Relaxed structures: R3c BiAlO3(11-20) on Fm-3m Cs2ZrCl6(110)

2 cells of BiAlO3(11-20) on 1 of Cs2ZrCl6(110), with [2-201] along [1-10]; the film is strained by −3.6% and −4.6% in the plane and +2.4% along its normal. The learned potential PET-MAD placed the film on the substrate, for up to three pairs of terminations. DFT then relaxed up to 6 Å on each side of the interface, with the rest of the substrate held and the rest of the film rigid, and the same atoms of each slab alone.

The interface (28 Al, 28 Bi, 30 Cl, 10 Cs, 84 O and 5 Zr atoms), relaxed in r2SCAN+rVV10:
185
Lattice="7.2954 0 0 0 10.3173 0 0 0 51.2" pbc="T T F"
Cl 5.493 0.005 6.533
Cl 1.792 10.313 6.529
Zr 7.294 0.001 8.179
Cl -0.001 2.478 8.257
Cl 7.291 7.84 8.256
Cs 3.65 7.871 8.349
Cs 3.649 2.443 8.362
Cl 1.71 10.316 10.01
Cl 5.577 10.315 10.011
Cl 1.916 5.163 10.15
Cl 5.38 5.152 10.152
Cs 0.002 2.556 11.9
Cl 3.641 2.687 11.941
Zr 3.648 5.16 11.928
Cl 3.649 7.633 11.938
Cs 0.004 7.764 11.9
Cl 1.898 5.159 13.672
Cl 5.397 5.159 13.672
Cl 1.75 0 13.82
Cl 5.546 0 13.82
Zr 0 0 15.57
Cl 0 2.475 15.57
Cs 3.648 2.579 15.57
Cs 3.648 7.738 15.57
Cl 0 7.843 15.57
Cl 1.75 0 17.319
Cl 5.546 0 17.319
Cl 1.898 5.159 17.468
Cl 5.397 5.159 17.468
Cs 7.281 7.635 19.009
Cl 3.624 7.697 19.136
Zr 3.65 5.199 19.219
Cl 3.653 2.754 19.332
Cs 0.039 2.439 19.468
Cl 1.881 5.323 20.974
Cl 5.417 5.376 20.953
Cl 0.287 9.67 21.524
Cl 5.668 1.774 22.38
Cs 3.39 8.385 22.658
Cl 2.065 1.261 23.42
Cs 3.716 4.183 23.683
Zr 7.116 0.398 23.905
Cl 7.241 8.246 24.317
Cl 4.648 0.157 24.935
Cl 7.212 3.187 24.955
O 0.195 0.401 25.826
O 4.057 7.703 25.999
O 0.239 5.931 26.104
O 4.054 2.811 26.199
O 2.283 4.554 26.732
Bi 2.238 1.59 26.816
O 2.22 9.535 26.777
Bi 2.147 6.797 26.955
Bi 5.772 1.851 27.099
Bi 5.809 6.894 27.094
Al 4.006 9.26 27.086
Al 0.422 4.447 27.159
Al 0.416 9.549 27.234
O 5.897 9.194 27.311
Al 3.94 4.203 27.367
O 5.827 4.222 27.409
O 3.92 0.665 28.096
O 0.783 2.936 28.249
O 3.832 5.755 28.378
O 0.687 8.107 28.408
O 0.567 0.364 28.612
O 0.565 5.455 28.731
O 3.835 8.395 28.722
O 3.801 3.2 28.81
O 5.864 1.901 29.496
O 5.853 7.013 29.582
Al 0.391 1.711 29.825
Al 4.011 1.733 29.875
Bi 2.063 4.205 29.921
Bi 5.753 4.213 29.924
Al 0.374 6.873 29.878
Al 3.999 6.887 29.867
Bi 2.082 9.338 29.885
Bi 5.747 9.307 29.882
O 2.209 1.744 30.188
O 2.201 6.972 30.22
O 4.302 0.421 31.149
O 0.223 3.212 31.056
O 0.205 8.372 31.094
O 4.273 5.594 31.205
O 4.29 8.171 31.318
O 0.186 0.639 31.392
O 4.293 2.984 31.353
O 0.2 5.791 31.423
O 2.203 4.424 32.349
O 2.203 9.583 32.349
Bi 2.083 1.581 32.628
Bi 5.733 1.58 32.629
Al 0.362 4.31 32.626
Al 4.009 4.31 32.631
Bi 2.083 6.739 32.628
Bi 5.733 6.738 32.629
Al 0.362 9.469 32.626
Al 4.009 9.469 32.631
O 5.851 4.427 32.906
O 5.851 9.586 32.906
O 3.87 0.634 33.851
O 0.615 3.024 33.948
O 3.87 5.793 33.851
O 0.615 8.182 33.948
O 0.617 0.445 34.046
O 0.617 5.604 34.046
O 3.87 3.212 34.144
O 3.87 8.371 34.144
O 5.851 1.845 35.088
O 5.851 7.003 35.088
Al 0.362 1.731 35.37
Al 4.009 1.731 35.365
Bi 2.086 4.159 35.368
Bi 5.731 4.16 35.367
Al 0.362 6.89 35.37
Al 4.009 6.889 35.365
Bi 2.086 9.318 35.368
Bi 5.731 9.319 35.367
O 2.203 1.848 35.645
O 2.203 7.006 35.645
O 0.223 3.213 36.59
O 0.223 8.372 36.59
O 4.263 0.444 36.688
O 4.263 5.603 36.688
O 4.265 3.024 36.785
O 4.265 8.183 36.785
O 0.223 0.633 36.883
O 0.223 5.791 36.883
O 2.203 4.424 37.828
O 2.203 9.583 37.828
Bi 2.083 1.581 38.106
Bi 5.733 1.58 38.108
Al 0.362 4.31 38.104
Al 4.009 4.31 38.109
Bi 2.083 6.739 38.106
Bi 5.733 6.738 38.108
Al 0.362 9.469 38.104
Al 4.009 9.469 38.109
O 5.851 4.427 38.385
O 5.851 9.586 38.385
O 3.87 0.634 39.329
O 3.87 5.793 39.329
O 0.643 2.998 39.4
O 0.643 8.157 39.4
O 0.637 0.42 39.552
O 0.637 5.579 39.552
O 3.873 3.218 39.653
O 3.873 8.377 39.653
O 5.861 1.787 40.554
O 5.861 6.946 40.554
Bi 2.081 4.16 40.82
Bi 5.716 4.171 40.824
Bi 2.081 9.318 40.82
Bi 5.716 9.329 40.824
Al 0.366 1.695 40.889
Al 4.026 1.716 40.865
Al 0.366 6.853 40.889
Al 4.026 6.875 40.865
O 2.216 1.87 41.156
O 2.216 7.029 41.156
O 4.202 0.324 42.001
O 0.206 3.185 41.983
O 4.202 5.483 42.001
O 0.206 8.344 41.983
O 4.327 2.962 42.407
O 4.327 8.121 42.407
O 0.286 0.571 42.484
O 0.286 5.73 42.484
Al 0.318 4.109 43.519
Al 4.052 4.505 43.5
Al 0.318 9.268 43.519
Al 4.052 9.663 43.5
Bi 2.145 1.78 43.631
O 2.226 4.162 43.553
Bi 2.145 6.938 43.631
O 2.226 9.321 43.553
Bi 5.816 1.613 43.825
Bi 5.816 6.772 43.825
O 5.874 4.457 43.965
O 5.874 9.615 43.965
O 3.9 0.769 44.673
O 0.414 2.669 44.674
O 3.9 5.928 44.673
O 0.414 7.828 44.674

The strained slab of R3c BiAlO3(11-20) alone (28 Al, 28 Bi and 84 O atoms), relaxed in r2SCAN+rVV10:
140
Lattice="7.2954 0 0 0 10.3173 0 0 0 32" pbc="T T F"
O 0.237 0.781 6.7
O 4.056 2.676 6.681
O 0.237 5.94 6.7
O 4.056 7.835 6.681
O 2.211 4.454 7.398
O 2.211 9.612 7.399
Bi 2.152 1.625 7.522
Bi 2.152 6.783 7.522
Bi 5.771 1.779 7.724
Bi 5.772 6.938 7.724
Al 3.952 4.108 7.844
O 5.871 4.147 7.818
Al 3.951 9.266 7.844
O 5.87 9.306 7.817
Al 0.396 4.51 7.869
Al 0.396 9.669 7.869
O 3.911 0.558 8.889
O 3.911 5.717 8.89
O 0.69 2.96 8.964
O 0.691 8.119 8.964
O 0.543 0.321 9.374
O 3.83 3.172 9.37
O 0.543 5.479 9.374
O 3.83 8.33 9.37
O 5.853 1.873 10.196
O 5.853 7.032 10.196
Al 0.369 1.722 10.502
Al 4 1.694 10.474
Bi 2.07 4.174 10.529
Bi 5.719 4.163 10.544
Al 0.368 6.88 10.502
Al 4 6.852 10.474
Bi 2.07 9.333 10.529
Bi 5.719 9.322 10.544
O 2.201 1.784 10.828
O 2.2 6.943 10.828
O 0.21 3.231 11.705
O 0.211 8.389 11.705
O 4.285 0.426 11.813
O 4.284 5.584 11.813
O 4.286 3.006 11.957
O 4.287 8.164 11.957
O 0.192 0.655 12.067
O 0.192 5.814 12.067
O 2.197 4.426 12.984
O 2.197 9.584 12.984
Bi 2.077 1.582 13.262
Bi 5.727 1.582 13.264
Al 0.355 4.312 13.26
Al 4.003 4.312 13.265
Bi 2.077 6.741 13.262
Bi 5.727 6.74 13.264
Al 0.355 9.47 13.26
Al 4.003 9.471 13.265
O 5.844 4.429 13.54
O 5.844 9.588 13.54
O 3.864 0.636 14.485
O 3.864 5.795 14.485
O 0.609 3.025 14.583
O 0.609 8.184 14.583
O 0.61 0.447 14.68
O 0.61 5.605 14.68
O 3.864 3.214 14.778
O 3.864 8.372 14.778
O 5.844 1.846 15.723
O 5.844 7.005 15.723
Al 0.355 1.733 16.004
Al 4.003 1.732 16
Bi 2.079 4.161 16.003
Bi 5.724 4.162 16.002
Al 0.355 6.891 16.004
Al 4.003 6.891 16
Bi 2.079 9.32 16.003
Bi 5.724 9.32 16.002
O 2.197 1.85 16.28
O 2.197 7.008 16.28
O 0.216 3.215 17.224
O 0.216 8.374 17.224
O 4.256 0.446 17.322
O 4.256 5.605 17.322
O 4.258 3.026 17.419
O 4.258 8.185 17.419
O 0.216 0.634 17.517
O 0.216 5.793 17.517
O 2.197 4.426 18.462
O 2.197 9.584 18.462
Bi 2.077 1.582 18.741
Bi 5.727 1.582 18.742
Al 0.355 4.312 18.739
Al 4.003 4.312 18.743
Bi 2.077 6.741 18.741
Bi 5.727 6.74 18.742
Al 0.355 9.47 18.739
Al 4.003 9.471 18.743
O 5.844 4.429 19.019
O 5.844 9.588 19.019
O 3.864 0.636 19.964
O 0.636 3 20.034
O 3.864 5.795 19.964
O 0.636 8.159 20.034
O 0.63 0.422 20.187
O 0.63 5.58 20.187
O 3.867 3.22 20.288
O 3.867 8.379 20.288
O 5.855 1.789 21.188
O 5.855 6.948 21.188
Al 0.36 1.696 21.523
Al 4.02 1.718 21.5
Bi 2.074 4.162 21.454
Bi 5.709 4.173 21.459
Al 0.36 6.855 21.523
Al 4.02 6.877 21.5
Bi 2.074 9.32 21.454
Bi 5.709 9.331 21.459
O 2.209 1.872 21.791
O 2.209 7.031 21.791
O 4.196 0.326 22.635
O 0.199 3.187 22.617
O 4.196 5.484 22.635
O 0.199 8.346 22.617
O 4.321 2.964 23.042
O 4.321 8.122 23.042
O 0.28 0.573 23.119
O 0.28 5.731 23.119
Al 4.046 4.507 24.134
Al 4.046 9.665 24.134
Al 0.311 4.111 24.153
O 2.22 4.164 24.188
Al 0.311 9.269 24.153
O 2.22 9.323 24.188
Bi 2.138 1.782 24.265
Bi 2.138 6.94 24.265
Bi 5.809 1.615 24.46
Bi 5.809 6.774 24.46
O 5.867 4.458 24.599
O 5.867 9.617 24.599
O 3.893 0.771 25.307
O 0.407 2.671 25.308
O 3.893 5.929 25.307
O 0.407 7.829 25.308

The interface (28 Al, 28 Bi, 30 Cl, 10 Cs, 84 O and 5 Zr atoms), relaxed in r2SCAN+rVV10:
185
Lattice="7.2954 0 0 0 10.3173 0 0 0 51.2" pbc="T T F"
Cl 5.493 0.005 6.628
Cl 1.792 10.313 6.624
Zr 7.294 0.001 8.273
Cl -0.001 2.478 8.352
Cl 7.291 7.84 8.351
Cs 3.65 7.871 8.444
Cs 3.649 2.443 8.457
Cl 1.71 10.316 10.105
Cl 5.577 10.315 10.105
Cl 1.916 5.163 10.245
Cl 5.38 5.152 10.247
Cs 0.002 2.556 11.995
Cl 3.641 2.687 12.036
Zr 3.648 5.16 12.023
Cl 3.649 7.633 12.033
Cs 0.004 7.764 11.995
Cl 1.898 5.159 13.767
Cl 5.397 5.159 13.767
Cl 1.75 0 13.915
Cl 5.546 0 13.915
Zr 0 0 15.665
Cl 0 2.475 15.665
Cs 3.648 2.579 15.665
Cs 3.648 7.738 15.665
Cl 0 7.843 15.665
Cl 1.75 0 17.414
Cl 5.546 0 17.414
Cl 1.898 5.159 17.562
Cl 5.397 5.159 17.562
Cs 7.294 2.604 19.279
Cl 3.647 2.685 19.309
Zr 3.647 5.152 19.316
Cl 3.648 7.623 19.323
Cs 7.294 7.722 19.298
Cl 1.745 0.019 21.085
Cl 5.544 0.021 21.106
Cl 1.9 5.148 21.077
Cl 5.398 5.147 21.075
Zr 0.009 0.039 22.811
Cl 0.007 2.488 22.907
Cl -0.001 7.895 22.922
Cs 3.653 7.612 23.045
Cs 3.656 2.595 23.06
Cl 5.447 0.002 24.515
Cl 1.889 10.305 24.477
O 2.034 2.727 25.781
O 2.065 7.571 25.773
O 5.389 2.742 25.869
O 5.356 7.612 25.859
O 0.053 1.266 26.61
O 0.05 6.261 26.598
Bi 0.062 8.52 26.573
Bi 0.076 3.492 26.673
Bi 3.686 8.619 26.826
Bi 3.691 3.54 26.945
Al 5.566 1.236 27.048
Al 1.831 1.268 27.038
O 3.692 1.26 27.129
Al 5.571 6.34 27.173
Al 1.823 6.369 27.15
O 3.695 6.36 27.288
O 5.804 10.085 28.137
O 1.547 2.508 28.347
O 5.802 4.921 28.255
O 1.469 7.674 28.324
O 1.667 10.245 28.292
O 1.662 5.083 28.4
O 5.761 2.329 28.499
O 5.842 7.508 28.491
O 3.694 8.897 29.267
O 3.695 3.767 29.356
Bi 0.004 0.985 29.604
Al 1.839 8.873 29.649
Al 1.842 3.697 29.699
Al 5.528 3.691 29.699
Bi 0.004 6.149 29.713
Al 5.528 8.876 29.651
Bi 3.631 1.001 29.754
Bi 3.643 6.162 29.813
O 0.044 3.797 30.092
O 0.043 8.997 30.077
O 5.278 0.011 30.896
O 5.311 5.162 30.941
O 2.155 2.424 31.049
O 2.134 7.592 31.034
O 2.132 5.013 31.091
O 2.158 10.173 31.052
O 5.312 2.591 31.23
O 5.316 7.752 31.209
O 0.047 1.229 32.172
O 0.047 6.388 32.172
Al 5.501 1.115 32.448
Al 5.501 6.274 32.448
Al 1.853 1.116 32.453
Bi 3.577 3.544 32.452
Bi 7.223 3.545 32.45
Al 1.853 6.274 32.453
Bi 3.577 8.702 32.452
Bi 7.223 8.703 32.45
O 3.695 1.232 32.728
O 3.695 6.391 32.728
O 1.714 2.598 33.673
O 1.714 7.757 33.673
O 5.755 4.988 33.771
O 5.755 10.146 33.771
O 5.756 2.409 33.868
O 5.756 7.568 33.868
O 1.714 0.017 33.966
O 1.714 5.176 33.966
O 3.695 3.809 34.911
O 3.695 8.967 34.911
Bi 3.575 0.965 35.19
Bi 7.225 0.965 35.191
Al 1.853 3.695 35.188
Al 5.501 3.695 35.192
Bi 3.575 6.124 35.19
Bi 7.225 6.123 35.191
Al 1.853 8.853 35.188
Al 5.501 8.854 35.192
O 0.047 3.812 35.468
O 0.047 8.97 35.468
O 5.362 0.019 36.413
O 5.362 5.177 36.413
O 2.107 2.408 36.51
O 2.107 7.567 36.51
O 2.109 4.988 36.607
O 2.109 10.147 36.607
O 5.362 2.597 36.705
O 5.362 7.755 36.705
O 0.047 1.229 37.65
O 0.047 6.388 37.65
Al 1.853 1.116 37.931
Al 5.501 1.115 37.927
Bi 3.577 3.544 37.93
Bi 7.223 3.545 37.929
Al 1.853 6.274 37.931
Al 5.501 6.274 37.927
Bi 3.577 8.702 37.93
Bi 7.223 8.703 37.929
O 3.695 1.232 38.207
O 3.695 6.391 38.207
O 1.714 2.598 39.152
O 1.714 7.757 39.152
O 5.787 2.427 39.332
O 5.8 5.013 39.296
O 5.787 7.586 39.332
O 5.8 10.171 39.296
O 1.643 0.005 39.439
O 1.643 5.164 39.439
O 3.701 3.841 40.291
O 3.701 8.999 40.291
Bi 7.279 0.968 40.608
Bi 7.279 6.127 40.608
Bi 3.648 0.991 40.678
Al 1.879 3.713 40.697
Al 5.503 3.7 40.698
Bi 3.648 6.15 40.678
Al 1.879 8.872 40.697
Al 5.503 8.859 40.698
O 0.053 3.767 41.07
O 0.053 8.925 41.07
O 2.204 2.391 41.907
O 2.204 7.55 41.907
O 5.144 2.51 42.024
O 5.33 5.096 42.007
O 5.144 7.669 42.024
O 5.33 10.254 42.007
O 2.144 4.969 42.134
O 2.144 10.128 42.134
Al 1.932 1.22 43.242
O 0.051 1.254 43.189
O 0.051 6.413 43.189
Al 1.932 6.379 43.242
Al 5.469 1.244 43.255
Al 5.469 6.402 43.255
Bi 0.04 3.487 43.636
Bi 0.04 8.645 43.636
Bi 3.71 3.424 43.678
Bi 3.71 8.582 43.678
O 3.704 1.139 43.786
O 3.704 6.297 43.786
O 1.76 2.576 44.526
O 1.76 7.735 44.526
O 5.657 2.551 44.59
O 5.657 7.709 44.59

The strained slab of R3c BiAlO3(11-20) alone (28 Al, 28 Bi and 84 O atoms), relaxed in r2SCAN+rVV10:
140
Lattice="7.2954 0 0 0 10.3173 0 0 0 32" pbc="T T F"
O 1.991 2.59 6.604
O 1.99 7.749 6.604
O 5.406 2.605 6.661
O 5.406 7.764 6.661
O 0.046 1.136 7.38
O 0.046 6.295 7.379
Bi 0.051 3.458 7.502
Bi 0.051 8.617 7.501
Bi 3.682 3.498 7.561
Bi 3.682 8.657 7.561
Al 5.576 1.238 7.931
Al 1.803 1.262 7.918
Al 1.803 6.42 7.918
Al 5.576 6.397 7.931
O 3.687 1.276 7.997
O 3.687 6.434 7.998
O 5.782 4.977 9.042
O 5.782 10.135 9.042
O 1.459 2.51 9.165
O 1.662 5.099 9.161
O 1.459 7.669 9.165
O 1.661 10.257 9.161
O 5.855 2.392 9.276
O 5.855 7.551 9.277
O 3.687 3.754 10.079
O 3.687 8.912 10.079
Bi 0.003 1.003 10.49
Al 1.843 3.715 10.477
Al 5.515 3.722 10.478
Bi 0.003 6.161 10.49
Al 1.843 8.873 10.477
Al 5.514 8.881 10.478
Bi 3.635 1 10.581
Bi 3.635 6.159 10.581
O 0.039 3.841 10.902
O 0.039 8.999 10.902
O 5.272 0.005 11.741
O 5.272 5.164 11.741
O 2.145 2.437 11.845
O 2.145 7.596 11.845
O 2.152 5.024 11.876
O 2.151 10.183 11.876
O 5.307 2.591 12.011
O 5.307 7.75 12.011
O 0.044 1.24 12.978
O 0.044 6.398 12.978
Al 1.85 1.126 13.259
Al 5.497 1.126 13.255
Bi 3.574 3.554 13.258
Bi 7.219 3.555 13.257
Al 1.85 6.285 13.259
Al 5.497 6.284 13.255
Bi 3.574 8.713 13.258
Bi 7.219 8.713 13.257
O 3.691 1.243 13.535
O 3.691 6.401 13.535
O 1.711 2.608 14.48
O 1.711 7.767 14.48
O 5.751 4.998 14.577
O 5.751 10.156 14.577
O 5.753 2.419 14.675
O 5.753 7.578 14.675
O 1.711 0.028 14.773
O 1.711 5.186 14.773
O 3.691 3.819 15.717
O 3.691 8.977 15.717
Bi 3.571 0.976 15.996
Bi 7.221 0.975 15.997
Al 1.849 3.705 15.994
Al 5.497 3.705 15.998
Bi 3.571 6.134 15.996
Bi 7.221 6.133 15.997
Al 1.849 8.864 15.994
Al 5.497 8.864 15.998
O 0.044 3.822 16.274
O 0.044 8.981 16.274
O 5.358 0.029 17.219
O 5.358 5.188 17.219
O 2.103 2.418 17.316
O 2.103 7.577 17.316
O 2.105 4.999 17.414
O 2.105 10.157 17.414
O 5.358 2.607 17.512
O 5.358 7.766 17.512
O 0.044 1.24 18.456
O 0.044 6.398 18.456
Al 1.85 1.126 18.738
Al 5.497 1.126 18.733
Bi 3.574 3.554 18.736
Bi 7.219 3.555 18.735
Al 1.85 6.285 18.738
Al 5.497 6.284 18.733
Bi 3.574 8.713 18.736
Bi 7.219 8.713 18.735
O 3.691 1.243 19.013
O 3.691 6.401 19.013
O 1.711 2.608 19.958
O 1.711 7.767 19.958
O 5.783 2.438 20.139
O 5.796 5.023 20.103
O 5.783 7.596 20.139
O 5.796 10.182 20.103
O 1.639 0.016 20.246
O 1.639 5.174 20.246
O 3.698 3.851 21.098
O 3.698 9.01 21.098
Bi 7.275 0.978 21.414
Bi 7.275 6.137 21.414
Bi 3.644 1.001 21.484
Al 1.875 3.723 21.503
Al 5.499 3.711 21.505
Bi 3.644 6.16 21.484
Al 1.875 8.882 21.503
Al 5.499 8.87 21.505
O 0.05 3.777 21.876
O 0.05 8.936 21.876
O 2.2 2.401 22.714
O 2.2 7.56 22.714
O 5.141 2.52 22.831
O 5.326 5.106 22.813
O 5.141 7.679 22.831
O 5.326 10.264 22.813
O 2.141 4.979 22.94
O 2.141 10.138 22.94
Al 1.928 1.231 24.048
O 0.048 1.264 23.995
O 0.048 6.423 23.995
Al 1.928 6.389 24.048
Al 5.465 1.254 24.062
Al 5.465 6.413 24.062
Bi 0.036 3.497 24.442
Bi 0.036 8.655 24.442
Bi 3.706 3.434 24.485
Bi 3.706 8.592 24.485
O 3.7 1.149 24.593
O 3.7 6.307 24.593
O 1.756 2.587 25.333
O 1.756 7.745 25.333
O 5.654 2.561 25.396
O 5.654 7.72 25.396

The interface (28 Al, 28 Bi, 30 Cl, 10 Cs, 84 O and 5 Zr atoms), relaxed in r2SCAN+rVV10:
185
Lattice="7.2954 0 0 0 10.3173 0 0 0 51.2" pbc="T T F"
Cl 5.493 0.005 6.593
Cl 1.792 10.313 6.589
Zr 7.294 0.001 8.238
Cl -0.001 2.478 8.316
Cl 7.291 7.84 8.316
Cs 3.649 2.443 8.422
Cs 3.65 7.871 8.409
Cl 1.71 10.316 10.07
Cl 5.577 10.315 10.07
Cl 1.916 5.163 10.21
Cl 5.38 5.152 10.211
Cs 0.002 2.556 11.96
Cl 3.641 2.687 12.001
Zr 3.648 5.16 11.988
Cl 3.649 7.633 11.998
Cs 0.004 7.764 11.96
Cl 1.898 5.159 13.731
Cl 5.397 5.159 13.731
Cl 1.75 0 13.879
Cl 5.546 0 13.879
Zr 0 0 15.629
Cl 0 2.475 15.629
Cs 3.648 2.579 15.629
Cs 3.648 7.738 15.629
Cl 0 7.843 15.629
Cl 1.75 0 17.379
Cl 5.546 0 17.379
Cl 1.898 5.159 17.527
Cl 5.397 5.159 17.527
Cs 0.007 7.714 19.246
Cs 0.009 2.591 19.26
Cl 3.651 2.695 19.293
Zr 3.65 5.166 19.278
Cl 3.652 7.633 19.276
Cl 1.907 5.174 21.045
Cl 5.402 5.172 21.038
Cl 5.568 10.288 21.05
Cl 1.776 10.278 21.082
Zr 0.008 10.286 22.776
Cl 0.031 2.415 22.861
Cl 0.005 7.836 22.885
Cs 3.68 2.707 22.994
Cs 3.669 7.708 23.026
Cl 5.399 0.017 24.434
Cl 1.874 10.294 24.496
O 5.166 2.779 25.768
O 5.271 7.551 25.88
O 1.821 2.618 25.967
O 1.826 7.521 25.973
O 7.215 4.339 26.529
O 7.218 9.284 26.616
Bi 3.587 1.705 26.741
Bi 7.22 1.28 26.806
Bi 7.219 6.566 26.856
Bi 3.577 6.696 26.929
Al 5.498 3.909 27.124
Al 1.688 9.031 27.09
Al 5.446 8.991 27.07
Al 1.619 3.93 27.194
O 3.567 8.966 27.218
O 3.553 3.878 27.38
O 1.514 0.318 28.096
O 5.625 0.141 28.249
O 1.515 5.443 28.245
O 5.863 2.678 28.381
O 5.607 5.262 28.394
O 5.737 7.883 28.475
O 1.425 2.88 28.627
O 1.485 8.068 28.622
O 3.58 1.596 29.314
O 3.57 6.728 29.35
Al 1.731 1.391 29.688
Al 5.403 1.381 29.675
Al 5.397 6.549 29.742
Al 1.722 6.561 29.733
Bi 3.496 3.846 29.814
Bi 7.114 3.884 29.823
Bi 3.522 9.012 29.829
Bi 7.125 9.046 29.777
O 7.226 1.417 30.123
O 7.221 6.658 30.139
O 2.04 0.11 31.03
O 5.214 2.841 31.003
O 5.167 7.989 31.049
O 2.009 5.286 31.076
O 5.165 0.253 31.188
O 2.009 2.677 31.201
O 5.193 5.427 31.237
O 2.037 7.856 31.189
O 7.221 4.105 32.227
O 7.221 9.264 32.227
Bi 3.455 1.261 32.507
Bi 7.101 1.262 32.506
Al 1.731 3.992 32.509
Al 5.379 3.991 32.504
Bi 3.455 6.42 32.507
Bi 7.101 6.42 32.506
Al 5.379 9.15 32.504
Al 1.731 9.15 32.509
O 3.573 4.108 32.784
O 3.573 9.267 32.784
O 1.592 0.315 33.729
O 1.592 5.474 33.729
O 5.633 2.705 33.826
O 5.633 7.864 33.826
O 5.634 0.126 33.924
O 5.634 5.285 33.924
O 1.592 2.893 34.022
O 1.592 8.052 34.022
O 3.573 1.526 34.966
O 3.573 6.684 34.966
Al 1.731 1.412 35.243
Al 5.379 1.412 35.248
Bi 3.453 3.841 35.245
Bi 7.103 3.84 35.246
Al 1.731 6.571 35.243
Al 5.379 6.571 35.248
Bi 3.453 9 35.245
Bi 7.103 8.999 35.246
O 7.221 1.529 35.523
O 7.221 6.688 35.523
O 5.24 2.895 36.468
O 5.24 8.053 36.468
O 1.985 0.126 36.566
O 1.985 5.284 36.566
O 1.987 2.705 36.663
O 1.987 7.864 36.663
O 5.24 0.314 36.761
O 5.24 5.473 36.761
O 7.221 4.105 37.706
O 7.221 9.264 37.706
Bi 3.455 1.261 37.986
Bi 7.101 1.262 37.984
Al 1.731 3.992 37.987
Al 5.379 3.991 37.982
Bi 3.455 6.42 37.986
Bi 7.101 6.42 37.984
Al 5.379 9.15 37.982
Al 1.731 9.15 37.987
O 3.573 4.108 38.263
O 3.573 9.267 38.263
O 1.592 0.315 39.207
O 1.592 5.474 39.207
O 5.669 2.705 39.312
O 5.669 7.864 39.312
O 5.679 0.129 39.429
O 5.679 5.287 39.429
O 1.555 2.875 39.479
O 1.555 8.034 39.479
O 3.589 1.47 40.359
O 3.589 6.628 40.359
Bi 3.482 3.876 40.649
Bi 3.482 9.035 40.649
Bi 7.145 3.836 40.693
Bi 7.145 8.995 40.693
Al 1.758 1.391 40.771
Al 5.39 1.39 40.784
Al 5.39 6.549 40.784
Al 1.758 6.55 40.771
O 7.236 1.595 41.155
O 7.236 6.754 41.155
O 5.108 2.892 41.873
O 5.108 8.05 41.873
O 2.172 2.713 42.037
O 2.172 7.872 42.037
O 1.963 0.127 42.145
O 1.963 5.285 42.145
O 5.194 0.293 42.309
O 5.194 5.452 42.309
O 7.221 3.832 43.238
O 7.221 8.991 43.238
Al 5.29 3.917 43.338
Al 5.29 9.075 43.338
Al 1.841 3.876 43.362
Al 1.841 9.034 43.362
Bi 3.559 1.376 43.613
Bi 3.559 6.535 43.613
Bi 7.217 1.644 43.765
Bi 7.217 6.802 43.765
O 3.56 4.308 43.964
O 3.56 9.467 43.964
O 5.433 2.533 44.534
O 5.433 7.692 44.534
O 1.653 2.553 44.623
O 1.653 7.712 44.623
